Relaxed structures from a DFT study of RuO4 adsorbed on Si(100)-(2×1), with one H on each dimer atom

They can include metastable forms and reference structures, such as a clean host or a free molecule. Learned potentials proposed many of the starting structures, and made any amorphous part.

A slab (H24O4RuSi56), relaxed in r2SCAN+rVV10 with the first 32 atoms held:
85
Lattice="10.8715 0 0 0 10.8715 0 0 0 27" pbc="T T F"
H 0.806 0.806 5.006
H 6.239 0.804 5
H 1.912 1.912 5.006
H 7.35 1.914 5
H 3.524 3.524 5.006
H 8.957 3.522 5
H 4.63 4.63 5.006
H 10.068 4.632 5
H 0.804 6.239 5
H 6.242 6.242 5.006
H 7.348 7.348 5.006
H 1.914 7.35 5
H 3.522 8.957 5
H 8.959 8.959 5.006
H 4.632 10.068 5
H 10.066 10.066 5.006
Si 0 0 5.928
Si 5.436 0 5.928
Si 2.718 2.718 5.928
Si 8.154 2.718 5.928
Si 0 5.436 5.928
Si 5.436 5.436 5.928
Si 2.718 8.154 5.928
Si 8.154 8.154 5.928
Si 4.077 1.359 7.287
Si 9.513 1.359 7.287
Si 1.359 4.077 7.287
Si 6.795 4.077 7.287
Si 4.077 6.795 7.287
Si 9.513 6.795 7.287
Si 1.359 9.513 7.287
Si 6.795 9.513 7.287
Si 8.133 0.021 8.643
Si 5.463 2.691 8.643
Si 10.864 2.737 8.645
Si 8.163 5.42 8.641
Si 2.692 5.462 8.645
Si 0.022 8.132 8.646
Si 5.417 8.162 8.645
Si 2.734 10.863 8.642
Si 4.078 4.076 9.91
Si 9.513 9.513 9.923
Si 1.378 1.376 9.952
Si 9.515 4.084 10.047
Si 6.778 6.776 9.952
Si 4.07 9.511 10.047
Si 6.799 1.355 10.084
Si 1.357 6.797 10.088
Si 0.005 0.003 11.24
Si 8.151 8.149 11.24
Si 2.762 2.741 11.276
Si 5.413 5.392 11.276
Si 8.184 2.729 11.451
Si 10.842 5.44 11.466
Si 2.715 8.183 11.467
Si 5.425 10.842 11.451
Si 9.59 1.294 12.716
Si 4.026 1.39 12.724
Si 1.394 3.991 12.713
Si 6.764 4.128 12.724
Si 4.163 6.76 12.714
Si 9.434 6.883 12.743
Si 6.86 9.436 12.716
Si 1.272 9.591 12.743
Si 8.638 10.387 13.922
Si 2.215 0.503 13.956
Si 0.501 2.202 13.963
Si 5.405 2.749 14.046
Si 2.596 5.558 13.974
Si 7.651 5.939 13.956
Si 5.953 7.653 13.964
Si 10.336 8.689 13.96
O 1.468 6.687 14.55
H 6.264 1.89 14.912
H 4.563 3.591 14.942
H 8.255 10.771 15.313
H 2.591 0.128 15.35
H 0.123 2.592 15.352
H 8.027 5.563 15.35
H 5.562 8.031 15.352
H 10.616 8.409 15.398
O 2.983 5.17 15.574
Ru 1.769 6.384 16.399
O 0.473 5.56 17.061
O 2.594 7.678 17.063

A slab (H24O4RuSi56), relaxed in r2SCAN+rVV10 with the first 32 atoms held:
85
Lattice="10.8715 0 0 0 10.8715 0 0 0 27" pbc="T T F"
H 0.806 0.806 5.006
H 6.239 0.804 5
H 1.912 1.912 5.006
H 7.35 1.914 5
H 3.524 3.524 5.006
H 8.957 3.522 5
H 4.63 4.63 5.006
H 10.068 4.632 5
H 0.804 6.239 5
H 6.242 6.242 5.006
H 7.348 7.348 5.006
H 1.914 7.35 5
H 3.522 8.957 5
H 8.959 8.959 5.006
H 4.632 10.068 5
H 10.066 10.066 5.006
Si 0 0 5.928
Si 5.436 0 5.928
Si 2.718 2.718 5.928
Si 8.154 2.718 5.928
Si 0 5.436 5.928
Si 5.436 5.436 5.928
Si 2.718 8.154 5.928
Si 8.154 8.154 5.928
Si 4.077 1.359 7.287
Si 9.513 1.359 7.287
Si 1.359 4.077 7.287
Si 6.795 4.077 7.287
Si 4.077 6.795 7.287
Si 9.513 6.795 7.287
Si 1.359 9.513 7.287
Si 6.795 9.513 7.287
Si 5.459 2.691 8.635
Si 8.166 5.421 8.632
Si 0.029 8.126 8.644
Si 5.4 8.173 8.647
Si 2.739 10.854 8.631
Si 8.13 0.037 8.65
Si 10.854 2.73 8.655
Si 2.681 5.486 8.652
Si 4.072 4.082 9.888
Si 6.769 6.774 9.924
Si 9.504 9.477 9.928
Si 1.399 1.344 9.965
Si 6.788 1.363 10.089
Si 9.522 4.098 10.051
Si 1.359 6.832 10.122
Si 4.053 9.526 10.065
Si 10.779 0.059 11.205
Si 5.419 5.39 11.242
Si 8.109 8.143 11.234
Si 2.76 2.751 11.254
Si 8.169 2.751 11.435
Si 10.845 5.456 11.473
Si 2.698 8.24 11.519
Si 5.41 10.858 11.46
Si 4.144 6.741 12.644
Si 9.547 1.302 12.729
Si 4.028 1.44 12.713
Si 1.382 3.968 12.686
Si 6.767 4.159 12.721
Si 9.428 6.91 12.717
Si 6.82 9.427 12.716
Si 1.699 9.282 13.502
Si 0.461 2.227 13.937
Si 2.536 5.579 13.927
Si 7.651 5.975 13.944
Si 5.902 7.63 13.943
Si 8.59 10.401 13.915
Si 2.243 0.643 14.029
Si 5.38 2.814 14.043
Si 10.285 8.72 13.952
O 1.263 6.616 14.245
H 6.207 1.958 14.941
H 4.515 3.679 14.896
O 2.559 8.725 14.869
H 0.063 2.641 15.312
H 8.032 5.584 15.331
H 5.51 8.008 15.329
H 8.204 10.802 15.299
H 10.391 8.341 15.397
H 2.695 0.603 15.451
O 3.117 5.655 15.477
Ru 2.061 7.244 15.915
O 1.36 7.337 17.408

A slab (H24O4RuSi56), relaxed in r2SCAN+rVV10 with the first 32 atoms held:
85
Lattice="10.8715 0 0 0 10.8715 0 0 0 27" pbc="T T F"
H 0.806 0.806 5.006
H 6.239 0.804 5
H 1.912 1.912 5.006
H 7.35 1.914 5
H 3.524 3.524 5.006
H 8.957 3.522 5
H 4.63 4.63 5.006
H 10.068 4.632 5
H 0.804 6.239 5
H 6.242 6.242 5.006
H 7.348 7.348 5.006
H 1.914 7.35 5
H 3.522 8.957 5
H 8.959 8.959 5.006
H 4.632 10.068 5
H 10.066 10.066 5.006
Si 0 0 5.928
Si 5.436 0 5.928
Si 2.718 2.718 5.928
Si 8.154 2.718 5.928
Si 0 5.436 5.928
Si 5.436 5.436 5.928
Si 2.718 8.154 5.928
Si 8.154 8.154 5.928
Si 4.077 1.359 7.287
Si 9.513 1.359 7.287
Si 1.359 4.077 7.287
Si 6.795 4.077 7.287
Si 4.077 6.795 7.287
Si 9.513 6.795 7.287
Si 1.359 9.513 7.287
Si 6.795 9.513 7.287
Si 2.713 0.021 8.641
Si 5.467 2.667 8.619
Si 2.697 5.444 8.621
Si 0.012 8.139 8.615
Si 8.136 0.014 8.656
Si 10.866 2.733 8.665
Si 8.186 5.422 8.656
Si 5.41 8.181 8.675
Si 4.08 4.04 9.865
Si 9.527 9.496 9.932
Si 1.364 1.374 10.002
Si 1.342 6.797 10.005
Si 6.815 6.793 9.964
Si 6.778 1.345 10.086
Si 9.546 4.088 10.094
Si 4.046 9.589 10.066
Si 5.502 5.28 11.18
Si 2.767 2.767 11.289
Si 2.867 7.989 11.319
Si 8.177 8.177 11.294
Si 0.009 10.822 11.285
Si 8.172 2.698 11.44
Si 5.395 0.017 11.526
Si 0.014 5.518 11.507
Si 4.178 6.568 12.525
Si 9.486 1.214 12.685
Si 6.74 4.054 12.71
O 1.988 8.391 12.742
Si 6.784 9.384 12.736
Si 4.01 1.498 12.817
Si 1.434 4.004 12.761
Si 9.344 6.772 12.784
Si 1.101 9.786 13.098
Ru 2.143 6.219 13.54
Si 0.318 2.247 13.883
Si 7.543 5.857 13.931
Si 5.837 7.55 13.896
O 10.123 7.53 14.042
Si 8.384 10.507 14.031
Si 2.172 0.716 14.069
Si 5.168 3.089 14.127
O 2.18 4.285 14.292
Si 10.245 9.114 14.507
O 3.429 6.193 15.149
H 5.879 2.389 15.24
H 10.778 2.708 15.242
Si 3.577 4.575 15.193
H 7.83 0.268 15.264
H 7.96 5.476 15.313
H 5.473 7.981 15.272
H 2.515 0.459 15.499
H 10.598 9.132 15.952
H 3.418 4.052 16.577

A slab (H24O4RuSi56), relaxed in r2SCAN+rVV10 with the first 32 atoms held:
85
Lattice="10.8715 0 0 0 10.8715 0 0 0 27" pbc="T T F"
H 0.806 0.806 5.006
H 6.239 0.804 5
H 1.912 1.912 5.006
H 7.35 1.914 5
H 3.524 3.524 5.006
H 8.957 3.522 5
H 4.63 4.63 5.006
H 10.068 4.632 5
H 0.804 6.239 5
H 6.242 6.242 5.006
H 7.348 7.348 5.006
H 1.914 7.35 5
H 3.522 8.957 5
H 8.959 8.959 5.006
H 4.632 10.068 5
H 10.066 10.066 5.006
Si 0 0 5.928
Si 5.436 0 5.928
Si 2.718 2.718 5.928
Si 8.154 2.718 5.928
Si 0 5.436 5.928
Si 5.436 5.436 5.928
Si 2.718 8.154 5.928
Si 8.154 8.154 5.928
Si 4.077 1.359 7.287
Si 9.513 1.359 7.287
Si 1.359 4.077 7.287
Si 6.795 4.077 7.287
Si 4.077 6.795 7.287
Si 9.513 6.795 7.287
Si 1.359 9.513 7.287
Si 6.795 9.513 7.287
Si 8.135 0.026 8.647
Si 5.462 2.688 8.634
Si 10.862 2.731 8.649
Si 8.169 5.418 8.634
Si 0.027 8.128 8.646
Si 2.739 10.854 8.634
Si 2.684 5.483 8.653
Si 5.4 8.17 8.65
Si 4.075 4.078 9.886
Si 6.775 6.774 9.926
Si 9.513 9.493 9.926
Si 1.389 1.352 9.951
Si 9.524 4.089 10.05
Si 6.795 1.357 10.082
Si 1.359 6.83 10.122
Si 4.05 9.52 10.072
Si 10.835 0.026 11.222
Si 2.767 2.735 11.244
Si 5.43 5.377 11.239
Si 8.129 8.143 11.227
Si 8.18 2.733 11.44
Si 10.853 5.444 11.471
Si 2.699 8.227 11.536
Si 5.423 10.847 11.455
Si 4.159 6.727 12.642
Si 9.565 1.284 12.711
Si 4.027 1.417 12.704
Si 1.392 3.948 12.686
Si 6.772 4.139 12.714
Si 9.432 6.894 12.714
Si 6.839 9.42 12.714
Si 1.677 9.259 13.517
Si 0.459 2.211 13.939
Si 2.58 5.535 13.919
Si 7.656 5.954 13.937
Si 5.919 7.622 13.935
Si 8.612 10.391 13.916
Si 2.24 0.625 14.025
Si 5.367 2.805 14.029
Si 10.281 8.683 13.986
O 1.293 6.544 14.308
H 4.485 3.684 14.855
O 2.54 8.706 14.899
H 6.173 1.974 14.969
H 0.075 2.634 15.317
H 8.034 5.572 15.329
H 5.527 7.997 15.323
H 8.226 10.794 15.301
H 2.691 0.584 15.449
H 10.336 8.274 15.425
O 3.187 5.673 15.487
Ru 2.116 7.203 15.922
O 1.276 7.26 17.346
